Relaxed structures from a DFT study of interstitial H near the interface of orthorhombic Hf0.5Zr0.5O2(100) on amorphous SiO2

They can include metastable forms and reference structures, such as a clean host or a free molecule. Learned potentials proposed many of the starting structures, and made any amorphous part.

A periodic cell (HHf25O174Si37Zr25, charge +1), relaxed in r2SCAN:
262
Lattice="11.3069 0 0 0.0483 11.343 0 0 0 25.8547" pbc="T T T"
O 11.186 10.28 0.008
O 6.741 1.06 0.159
O 2.874 6.007 0.158
O 4.94 7.654 0.213
O 7.265 8.83 0.237
O 9.312 1.889 0.279
O 0.338 6.767 0.305
O 4.866 4.102 0.406
O 2.446 10.913 0.363
Zr 2.431 1.844 0.938
Zr 9.123 4.117 0.927
Hf 1.094 4.964 0.92
Hf 3.554 9.283 1.023
Zr 11.31 8.607 1.142
Zr 4.646 5.837 1.277
Zr 6.85 10.68 1.259
Hf 10.476 0.613 1.417
Hf 5.918 2.771 1.35
Hf 8.238 7.391 1.378
O 8.826 10.722 1.708
O 4.26 1.584 1.773
O 10.928 3.694 1.821
O 6.596 6.197 1.848
O 1.864 8.434 1.871
O 7.702 3.327 2.421
O 2.046 3.412 2.44
O 5.333 10.082 2.396
O 0.948 1.091 2.46
O 9.94 7.914 2.53
O 8.903 5.61 2.575
O 4.16 7.915 2.641
O 6.501 1.025 2.739
O 3.236 5.586 2.672
O 11.071 10.226 2.662
O 0.721 6.109 2.937
O 7.503 8.672 2.943
O 5.306 4.01 3.012
O 3.021 10.726 3.035
O 9.805 1.63 3.092
Zr 4.599 0.512 3.597
Zr 0.28 2.858 3.605
Zr 7.068 5.118 3.644
Zr 2.418 7.323 3.606
Zr 9.33 9.652 3.673
Hf 5.646 8.571 3.92
Hf 7.97 1.856 3.981
Hf 3.446 4.082 4.021
Hf 10.321 6.283 4.006
Hf 1.266 10.89 3.977
O 8.149 11.106 4.427
O 3.513 1.986 4.473
O 10.331 4.228 4.515
O 5.817 6.525 4.459
O 1.253 8.798 4.494
O 0.521 1.29 5.043
O 9.601 8.078 5.042
O 5.092 10.332 5.025
O 7.305 3.562 5.059
O 2.775 5.82 5.137
O 1.691 3.567 5.236
O 8.482 5.823 5.223
O 6.218 1.292 5.326
O 3.958 8.103 5.262
O 10.718 10.386 5.263
O 7.011 8.794 5.617
O 9.167 1.997 5.75
O 4.695 4.245 5.737
O 0.207 6.522 5.713
O 2.482 11.081 5.726
Zr 6.986 10.844 6.06
Zr 2.311 1.822 6.289
Zr 9.111 4.068 6.304
Zr 4.587 6.362 6.282
Zr 0.092 8.634 6.266
Hf 10.389 0.64 6.616
Hf 8.149 7.405 6.599
Hf 3.664 9.703 6.605
Hf 5.845 2.859 6.673
Hf 1.381 5.15 6.672
O 6.436 6.232 7.11
O 1.961 8.593 7.12
O 4.138 1.71 7.215
O 10.965 3.979 7.166
O 8.684 10.825 7.157
O 0.85 1.136 7.618
O 9.91 7.952 7.638
O 7.606 3.4 7.726
O 3.171 5.697 7.723
O 5.596 10.217 7.676
O 8.785 5.674 7.846
O 11.052 10.227 7.829
O 4.316 8.053 7.869
O 2.013 3.416 7.959
H 6.135 11.013 8.024
O 6.487 1.103 8.072
O 0.768 6.294 8.35
O 7.543 8.514 8.349
O 9.768 1.761 8.425
O 5.223 3.927 8.447
O 3.116 10.823 8.399
Zr 6.936 5.218 8.928
Zr 2.533 7.48 8.895
Zr 9.23 9.744 8.891
Zr 0.181 2.91 8.972
Zr 4.631 0.775 9.106
Hf 10.215 6.434 9.188
Hf 1.231 10.851 9.159
Hf 5.743 8.678 9.347
Hf 7.936 1.936 9.377
Hf 3.408 4.124 9.383
O 5.674 6.597 9.694
O 1.225 8.799 9.655
O 10.294 4.373 9.823
O 8.287 11.285 9.98
O 0.638 1.237 10.132
O 3.49 2.066 10.078
O 9.612 8.178 10.241
O 5.207 10.507 10.211
O 2.714 5.887 10.292
O 7.297 3.721 10.424
O 8.402 6.004 10.408
O 10.726 10.408 10.364
O 3.92 8.244 10.571
O 6.161 1.501 10.686
O 1.574 3.598 10.654
O 11.295 6.569 11.029
O 7.027 8.969 10.971
O 4.652 4.342 11.08
O 2.287 10.878 11.135
O 9.16 2.224 11.151
Zr 9.029 4.308 11.511
Zr 4.443 6.433 11.503
Zr 0.133 8.691 11.46
Zr 2.128 1.588 11.596
Hf 9.986 0.429 11.681
Zr 6.734 10.993 11.711
Hf 1.217 5.307 11.893
Hf 8.25 7.58 11.866
Hf 5.888 3.081 12.163
O 6.383 6.424 12.174
O 1.834 8.237 12.288
Hf 3.348 9.528 12.349
O 10.847 4.028 12.54
O 0.234 1.517 12.644
O 8.464 11.135 12.612
O 2.998 5.829 12.882
O 9.901 8.212 12.9
O 3.461 1.013 13.002
O 8.776 5.839 13.011
O 10.985 10.354 12.951
O 5.163 10.418 13.097
O 6.081 1.297 13.183
O 4.617 7.783 13.224
O 1.867 3.291 13.307
O 7.447 3.844 13.251
Si 0.244 2.91 13.454
O 7.302 8.329 13.55
O 4.507 3.446 13.607
Si 6.114 7.284 13.6
Si 4.787 0.526 13.819
O 0.782 5.881 13.814
Si 10.346 9.309 14.04
Si 7.816 5.185 14.175
O 2.699 9.882 14.196
Si 3.14 3.518 14.43
Si 2.262 6.137 14.373
O 6.493 6.06 14.638
O 0.316 8.736 14.828
O 10.999 2.706 14.903
O 9.212 9.63 15.144
O 2.859 4.892 15.223
O 2.542 7.46 15.226
Si 1.879 8.944 15.212
O 4.746 0.667 15.441
O 2.842 2.344 15.504
O 8.704 4.994 15.5
O 0.358 0.291 15.975
Si 11.049 1.759 16.218
Si 4.087 1.829 16.401
O 9.527 7.366 16.443
O 5.038 3.154 16.549
O 9.5 1.552 16.621
Si 9.218 8.954 16.639
Si 9.421 5.781 16.74
O 1.794 9.561 16.721
O 10.814 5.016 17.059
Si 0.551 10.503 17.159
O 0.54 2.623 17.324
O 7.489 3.077 17.311
O 7.791 9.148 17.43
O 10.458 9.688 17.404
Si 6.032 3.585 17.757
O 3.664 1.391 17.904
Si 8.683 2.168 17.869
Si 11.082 3.808 18.126
O 8.636 5.584 18.12
O 6.094 5.161 18.152
O 0.868 11.34 18.507
O 8.049 0.946 18.696
O 9.725 3.1 18.704
Si 7.078 8.915 18.901
Si 7.335 5.811 19.014
O 5.562 2.749 19.056
O 5.464 9.067 19.18
O 0.675 4.32 19.336
O 7.307 7.381 19.311
Si 4.259 1.845 19.364
O 1.277 6.903 19.681
O 7.799 9.95 19.912
Si 8.441 0.06 19.985
Si 0.313 10.955 19.976
O 0.548 9.377 20.084
O 10.067 11.261 20.082
O 4.733 0.534 20.154
O 3.295 2.655 20.404
O 7.479 5.05 20.426
Si 1.167 5.435 20.362
O 3.083 8.737 20.402
Si 1.551 8.237 20.567
Si 4.69 8.793 20.602
O 2.634 5.103 20.923
O 0.993 0.451 21.13
O 5.083 4.37 21.197
O 7.977 0.87 21.278
O 5.186 7.433 21.338
Si 3.574 3.913 21.426
Si 4.699 0.152 21.731
Si 6.586 4.609 21.695
O 0.182 5.517 21.651
O 5.068 9.924 21.707
O 1.092 7.931 22.098
O 7.211 3.247 22.274
O 3.268 0.417 22.373
Si 7.237 1.651 22.439
Si 1.698 0.658 22.548
O 5.75 1.038 22.582
O 6.503 5.762 22.835
Si 0.459 6.612 22.816
Si 5.466 7.01 22.878
O 3.391 3.679 23.029
O 1.405 2.136 23.147
O 4.09 6.671 23.649
O 10.404 6.769 23.667
O 6.174 8.21 23.733
O 1.231 10.925 23.66
O 8.106 1.393 23.787
O 1.609 6.185 23.858
Si 2.522 2.851 24.118
Si 2.822 6.93 24.648
O 3.32 1.733 24.959
Si 10.191 6.437 25.249
O 2.643 8.462 25.15
Si 5.884 8.674 25.232
Si 1.145 11.107 25.243
Si 7.933 1.901 25.28
O 1.881 3.583 25.477
O 10.687 4.785 25.502
O 7.434 3.402 25.643
O 5.214 10.101 25.62
O 0.602 1.231 25.781
O 8.643 5.892 25.802
O 9.687 7.984 25.837

A periodic cell (HHf25O174Si37Zr25, charge -1), relaxed in r2SCAN:
262
Lattice="11.3069 0 0 0.0483 11.343 0 0 0 25.8547" pbc="T T T"
O 9.683 7.974 0.009
O 11.179 10.254 0.026
O 6.721 1.054 0.167
O 2.876 5.991 0.163
O 4.941 7.633 0.234
O 9.299 1.862 0.284
O 0.347 6.768 0.314
O 7.259 8.827 0.268
O 4.87 4.1 0.407
O 2.437 10.907 0.377
Zr 2.415 1.828 0.967
Zr 9.111 4.106 0.958
Hf 1.092 4.963 0.972
Hf 3.553 9.297 1.091
Zr 11.295 8.593 1.194
Zr 4.643 5.824 1.312
Zr 6.826 10.684 1.289
Hf 10.458 0.599 1.447
Hf 5.9 2.764 1.375
Hf 8.23 7.378 1.409
O 8.789 10.726 1.748
O 4.247 1.572 1.777
O 10.916 3.654 1.823
O 6.602 6.167 1.848
O 1.862 8.421 1.881
O 7.686 3.295 2.434
O 2.025 3.394 2.442
O 5.316 10.062 2.41
O 0.935 1.071 2.462
O 8.903 5.588 2.575
O 9.915 7.908 2.56
O 3.198 5.571 2.668
O 4.164 7.901 2.666
O 11.036 10.22 2.675
O 6.469 1.004 2.761
O 0.7 6.096 2.926
O 5.283 4.016 3.003
O 7.486 8.646 2.981
O 3.005 10.699 3.02
O 9.776 1.588 3.118
Zr 4.59 0.485 3.645
Zr 0.259 2.832 3.636
Zr 2.427 7.325 3.643
Zr 7.068 5.088 3.658
Zr 9.268 9.687 3.734
Hf 3.424 4.064 4.031
Hf 10.316 6.279 4.024
Hf 5.657 8.576 3.984
Hf 1.245 10.872 3.99
Hf 7.938 1.779 4.051
O 3.488 1.972 4.454
O 10.332 4.208 4.508
O 5.83 6.514 4.453
O 1.244 8.793 4.502
O 8.061 11.061 4.547
O 0.5 1.27 5.043
O 5.065 10.317 5.03
O 7.286 3.53 5.066
O 2.755 5.802 5.13
O 9.572 8.073 5.05
O 1.678 3.546 5.235
O 8.487 5.782 5.197
O 3.936 8.062 5.245
O 10.696 10.381 5.249
O 6.181 1.274 5.377
O 4.665 4.222 5.718
O 0.182 6.502 5.714
O 6.942 8.78 5.741
O 2.468 11.087 5.708
O 9.15 1.969 5.772
Zr 2.3 1.803 6.309
Zr 9.113 4.039 6.32
Zr 4.578 6.329 6.293
Zr 0.041 8.648 6.31
Zr 6.847 10.875 6.363
Hf 8.142 7.353 6.567
Hf 3.6 9.656 6.594
Hf 10.361 0.591 6.662
Hf 5.851 2.875 6.697
Hf 1.369 5.136 6.672
O 6.438 6.09 7.036
O 1.931 8.496 7.11
O 4.129 1.734 7.201
O 10.97 3.96 7.15
O 8.695 10.767 7.197
O 0.814 1.153 7.618
O 9.877 7.95 7.64
O 5.292 10.239 7.624
O 7.618 3.427 7.737
O 3.16 5.649 7.708
O 8.831 5.638 7.818
O 4.312 7.968 7.843
O 11.087 10.207 7.781
O 6.516 1.155 8.035
O 2.001 3.399 7.952
O 0.768 6.262 8.347
O 9.75 1.794 8.422
O 5.24 3.949 8.449
O 7.509 8.11 8.385
O 3.018 10.811 8.382
H 7.076 10.218 8.827
Zr 6.957 5.278 8.908
Zr 2.535 7.447 8.882
Zr 4.712 0.618 8.996
Zr 0.173 2.903 8.965
Zr 8.868 9.677 9.018
Hf 1.154 10.837 9.144
Hf 10.224 6.448 9.167
Hf 5.747 8.77 9.247
Hf 7.926 1.992 9.395
Hf 3.432 4.056 9.363
O 1.236 8.78 9.646
O 5.663 6.604 9.677
O 10.318 4.384 9.824
O 3.521 1.98 9.99
O 8.357 0.095 10.13
O 0.593 1.236 10.133
O 2.736 5.851 10.273
O 9.656 8.148 10.251
O 5.127 10.48 10.347
O 7.293 3.762 10.436
O 8.428 6.011 10.399
O 10.692 10.381 10.37
O 3.924 8.24 10.522
O 1.604 3.569 10.647
O 6.194 1.498 10.685
O 7.234 9.065 10.839
O 0.033 6.571 11.019
O 4.647 4.318 11.086
O 2.251 10.875 11.135
O 9.181 2.295 11.185
Zr 4.471 6.444 11.443
Zr 0.166 8.709 11.437
Zr 2.168 1.576 11.526
Zr 9.063 4.331 11.507
Hf 9.988 0.452 11.655
Zr 6.79 11.04 11.736
Hf 8.3 7.597 11.827
Hf 1.256 5.305 11.868
Hf 5.909 3.097 12.142
O 6.421 6.473 12.135
O 1.877 8.284 12.285
Hf 3.4 9.566 12.267
O 10.882 4.056 12.543
O 0.279 1.534 12.63
O 8.486 11.205 12.688
O 3.034 5.856 12.857
O 9.929 8.228 12.9
O 10.996 10.388 12.949
O 3.493 1.057 12.974
O 8.808 5.874 13.02
O 5.195 10.448 13.123
O 6.102 1.334 13.199
O 4.638 7.822 13.163
O 1.903 3.336 13.295
O 7.44 3.894 13.261
Si 0.29 2.922 13.425
Si 6.139 7.351 13.537
O 7.303 8.423 13.461
O 4.551 3.483 13.631
Si 4.799 0.557 13.808
O 0.814 5.931 13.788
Si 10.368 9.339 14.021
Si 7.821 5.236 14.158
O 2.742 9.934 14.153
Si 2.295 6.189 14.333
Si 3.165 3.573 14.409
O 6.527 6.16 14.613
O 0.339 8.79 14.833
O 11.049 2.737 14.889
O 9.23 9.631 15.143
O 2.886 4.949 15.206
O 2.574 7.512 15.194
Si 1.919 9 15.159
O 4.745 0.71 15.439
O 2.852 2.41 15.505
O 8.682 5.026 15.511
O 0.371 0.323 15.974
Si 11.075 1.797 16.197
Si 4.09 1.873 16.387
O 9.548 7.378 16.472
O 9.521 1.603 16.605
O 5.057 3.185 16.57
Si 9.249 8.971 16.634
Si 9.421 5.792 16.741
O 1.836 9.608 16.688
O 10.812 5.023 17.064
Si 0.583 10.524 17.14
O 0.558 2.643 17.328
O 7.504 3.093 17.347
O 7.822 9.166 17.442
O 10.489 9.707 17.401
Si 6.044 3.597 17.78
O 3.661 1.433 17.896
Si 8.711 2.184 17.87
Si 11.098 3.823 18.129
O 8.648 5.589 18.133
O 6.104 5.173 18.182
O 0.836 0.011 18.504
O 8.096 0.945 18.69
O 9.749 3.107 18.722
Si 7.102 8.927 18.904
Si 7.352 5.823 19.03
O 5.571 2.751 19.076
O 5.485 9.064 19.189
O 0.689 4.339 19.342
O 7.337 7.396 19.321
Si 4.253 1.859 19.361
O 1.307 6.909 19.697
O 7.808 9.967 19.922
Si 8.466 0.071 19.992
Si 0.339 10.96 19.973
O 4.7 0.529 20.138
O 0.585 9.383 20.067
O 10.089 11.25 20.104
O 3.304 2.666 20.418
O 7.487 5.071 20.447
Si 1.182 5.443 20.38
O 3.108 8.736 20.435
Si 1.57 8.243 20.584
Si 4.718 8.796 20.618
O 2.646 5.104 20.941
O 1.012 0.447 21.138
O 5.094 4.369 21.226
O 7.994 0.893 21.274
O 5.218 7.443 21.359
Si 3.582 3.912 21.455
Si 4.696 0.162 21.721
Si 6.597 4.622 21.717
O 0.191 5.532 21.661
O 5.105 9.942 21.703
O 1.072 7.95 22.103
O 7.239 3.261 22.28
O 3.271 0.395 22.383
Si 7.244 1.665 22.442
O 5.745 1.076 22.542
Si 1.702 0.652 22.572
Si 0.462 6.624 22.839
O 6.516 5.772 22.856
Si 5.475 7.019 22.909
O 3.388 3.673 23.05
O 1.41 2.136 23.148
O 4.094 6.669 23.654
O 10.407 6.764 23.688
O 1.223 10.922 23.675
O 8.084 1.382 23.798
O 6.174 8.22 23.762
O 1.628 6.203 23.854
Si 2.515 2.846 24.149
Si 2.833 6.937 24.677
O 3.309 1.716 24.967
O 2.664 8.467 25.163
Si 7.918 1.892 25.299
Si 10.194 6.43 25.28
Si 5.876 8.667 25.272
Si 1.131 11.091 25.268
O 1.873 3.576 25.496
O 10.689 4.785 25.531
O 7.431 3.395 25.645
O 5.203 10.094 25.643
O 0.585 1.217 25.787
O 8.642 5.885 25.814

A periodic cell (HHf25O174Si37Zr25, charge +1), relaxed in r2SCAN:
262
Lattice="11.3069 0 0 0.0483 11.343 0 0 0 25.8547" pbc="T T T"
O 11.186 10.282 0.03
O 6.729 1.071 0.142
O 2.867 6.008 0.169
O 4.93 7.66 0.236
O 9.305 1.869 0.279
O 0.33 6.77 0.316
O 7.254 8.833 0.278
O 4.868 4.101 0.398
O 2.447 10.92 0.373
Zr 2.438 1.844 0.935
Zr 9.12 4.114 0.924
Hf 1.086 4.957 0.907
Hf 3.556 9.3 1.058
Zr 11.309 8.607 1.168
Hf 5.921 2.77 1.345
Zr 4.652 5.834 1.272
Zr 6.837 10.707 1.261
Hf 10.478 0.608 1.429
Hf 8.245 7.396 1.399
O 8.802 10.723 1.748
O 4.266 1.578 1.772
O 10.924 3.675 1.811
O 6.601 6.187 1.842
O 1.872 8.434 1.888
O 7.704 3.318 2.414
O 2.049 3.426 2.423
O 5.361 10.092 2.431
O 0.956 1.087 2.459
O 9.94 7.923 2.545
O 8.91 5.603 2.571
O 6.503 1.031 2.732
O 3.268 5.604 2.689
O 4.186 7.947 2.682
O 11.055 10.235 2.683
O 0.741 6.102 2.926
O 5.308 4.008 3.006
O 7.514 8.63 3.023
O 3.032 10.713 3.033
O 9.801 1.61 3.108
Zr 4.613 0.515 3.614
Zr 0.29 2.847 3.6
Zr 7.062 5.108 3.625
Zr 2.45 7.335 3.619
Zr 9.283 9.699 3.711
Hf 7.964 1.826 3.995
Hf 3.441 4.082 4.017
Hf 10.349 6.275 3.974
Hf 5.67 8.595 3.984
Hf 1.275 10.881 3.98
O 3.492 1.984 4.449
O 10.353 4.216 4.503
O 5.865 6.544 4.484
O 1.253 8.792 4.502
O 8.083 11.1 4.527
O 0.515 1.278 5.036
O 9.592 8.066 5.026
O 7.316 3.561 5.056
O 2.762 5.823 5.135
O 5.101 10.353 5.066
O 1.694 3.558 5.23
O 8.51 5.787 5.191
O 6.167 1.343 5.304
O 3.97 8.092 5.284
O 10.712 10.373 5.277
O 4.692 4.265 5.714
O 0.184 6.513 5.715
O 2.493 11.078 5.724
O 9.157 1.992 5.764
O 6.985 8.812 5.801
Zr 2.323 1.803 6.288
Zr 9.133 4.045 6.298
Zr 4.586 6.352 6.298
Zr 0.092 8.622 6.266
Zr 6.858 10.99 6.275
Hf 8.211 7.317 6.494
Hf 10.388 0.63 6.61
Hf 3.68 9.692 6.634
Hf 5.871 2.913 6.667
Hf 1.379 5.132 6.653
O 6.452 6.215 7.097
O 1.94 8.573 7.126
O 4.157 1.741 7.193
O 10.969 3.96 7.157
O 8.675 10.822 7.19
H 6.983 8.891 7.52
O 0.844 1.132 7.606
O 9.858 7.984 7.632
O 7.636 3.451 7.732
O 3.149 5.667 7.707
O 5.457 10.239 7.723
O 8.803 5.698 7.828
O 11.06 10.231 7.833
O 2.006 3.401 7.947
O 4.278 7.997 7.893
O 6.549 1.183 7.964
O 0.742 6.286 8.33
O 7.428 8.549 8.331
O 9.777 1.753 8.424
O 5.239 3.968 8.431
O 3.096 10.822 8.392
Zr 6.93 5.251 8.923
Zr 2.482 7.438 8.882
Zr 9.285 9.802 8.905
Zr 4.768 0.678 8.984
Zr 0.187 2.902 8.964
Hf 10.207 6.453 9.187
Hf 1.247 10.85 9.158
Hf 7.947 1.955 9.361
Hf 3.419 4.063 9.366
Hf 5.56 8.75 9.431
O 1.194 8.783 9.645
O 5.674 6.631 9.706
O 10.31 4.388 9.819
O 3.535 1.988 10.007
O 8.287 11.29 9.979
O 0.648 1.238 10.115
O 9.572 8.199 10.217
O 2.715 5.847 10.273
O 7.301 3.73 10.421
O 8.405 6.012 10.394
O 10.724 10.421 10.368
O 5.067 10.522 10.359
O 6.204 1.477 10.629
O 1.601 3.568 10.639
O 3.862 8.23 10.576
O 6.991 8.977 10.933
O 11.302 6.587 11.022
O 9.171 2.234 11.145
O 4.656 4.321 11.067
O 2.219 10.848 11.137
Zr 2.179 1.571 11.538
Zr 9.039 4.313 11.502
Zr 4.437 6.411 11.49
Zr 0.157 8.704 11.47
Hf 9.999 0.442 11.69
Zr 6.743 10.993 11.721
Hf 8.234 7.59 11.844
Hf 1.214 5.292 11.868
Hf 5.908 3.074 12.127
O 6.379 6.413 12.167
O 1.844 8.272 12.307
Hf 3.358 9.583 12.367
O 10.862 4.013 12.52
O 0.266 1.505 12.62
O 8.469 11.15 12.618
O 2.988 5.827 12.858
O 9.888 8.223 12.878
O 3.47 0.921 12.973
O 8.777 5.846 12.995
O 10.977 10.36 12.96
O 6.077 1.292 13.143
O 7.447 3.847 13.241
O 4.61 7.777 13.203
O 5.212 10.389 13.159
O 1.894 3.281 13.276
Si 0.275 2.894 13.427
O 7.291 8.336 13.519
O 4.516 3.416 13.578
Si 6.107 7.284 13.584
Si 4.807 0.512 13.822
O 0.779 5.87 13.79
Si 10.331 9.307 14.034
Si 7.818 5.191 14.162
O 2.699 9.885 14.216
Si 3.153 3.514 14.405
Si 2.256 6.134 14.353
O 6.499 6.071 14.629
O 0.301 8.729 14.82
O 11.036 2.704 14.881
O 9.194 9.62 15.136
O 2.873 4.89 15.193
O 2.526 7.452 15.216
Si 1.864 8.937 15.212
O 4.772 0.691 15.438
O 2.851 2.343 15.484
O 8.705 4.998 15.489
O 0.356 0.293 15.974
Si 11.061 1.769 16.203
Si 4.092 1.843 16.394
O 9.518 7.366 16.446
O 9.505 1.581 16.589
O 5.033 3.173 16.553
Si 9.203 8.954 16.635
Si 9.415 5.78 16.736
O 1.77 9.549 16.724
O 10.81 5.019 17.056
Si 0.536 10.505 17.158
O 0.546 2.632 17.316
O 7.486 3.078 17.31
O 7.775 9.147 17.426
O 10.437 9.698 17.399
Si 6.032 3.588 17.762
O 3.663 1.398 17.895
Si 8.689 2.171 17.85
Si 11.083 3.811 18.122
O 8.631 5.578 18.117
O 6.093 5.161 18.166
O 0.797 0.004 18.506
O 8.075 0.93 18.667
O 9.727 3.096 18.696
Si 7.072 8.915 18.9
Si 7.337 5.813 19.021
O 5.566 2.739 19.056
O 5.458 9.056 19.185
O 0.667 4.323 19.34
O 7.314 7.384 19.313
Si 4.256 1.843 19.359
O 1.276 6.901 19.686
O 7.787 9.958 19.907
Si 8.438 0.063 19.976
Si 0.306 10.95 19.979
O 4.718 0.528 20.148
O 0.551 9.373 20.067
O 10.061 11.249 20.112
O 3.297 2.658 20.399
O 7.482 5.061 20.438
Si 1.163 5.435 20.368
O 3.083 8.734 20.415
Si 1.549 8.236 20.568
Si 4.69 8.791 20.611
O 2.631 5.102 20.924
O 0.995 0.438 21.133
O 7.958 0.897 21.248
O 5.084 4.376 21.194
Si 3.576 3.913 21.422
O 5.189 7.437 21.357
Si 4.695 0.153 21.728
Si 6.583 4.618 21.703
O 0.183 5.521 21.662
O 5.076 9.926 21.708
O 1.081 7.941 22.098
O 7.206 3.257 22.285
O 3.266 0.405 22.378
Si 7.23 1.66 22.43
Si 1.696 0.648 22.553
O 5.744 1.048 22.572
O 6.495 5.765 22.849
Si 0.454 6.622 22.823
Si 5.464 7.017 22.898
O 3.392 3.675 23.023
O 1.406 2.13 23.143
O 4.087 6.683 23.668
O 10.399 6.782 23.674
O 1.226 10.921 23.67
O 8.104 1.388 23.775
O 6.176 8.212 23.76
O 1.605 6.204 23.868
Si 2.523 2.847 24.111
Si 2.817 6.944 24.667
O 3.322 1.731 24.956
O 2.64 8.473 25.175
Si 7.934 1.9 25.268
Si 10.186 6.449 25.257
Si 5.88 8.675 25.259
Si 1.143 11.106 25.254
O 1.88 3.582 25.465
O 10.681 4.79 25.497
O 7.444 3.404 25.629
O 5.211 10.105 25.642
O 0.601 1.232 25.786
O 8.643 5.904 25.814
O 9.684 7.997 25.851
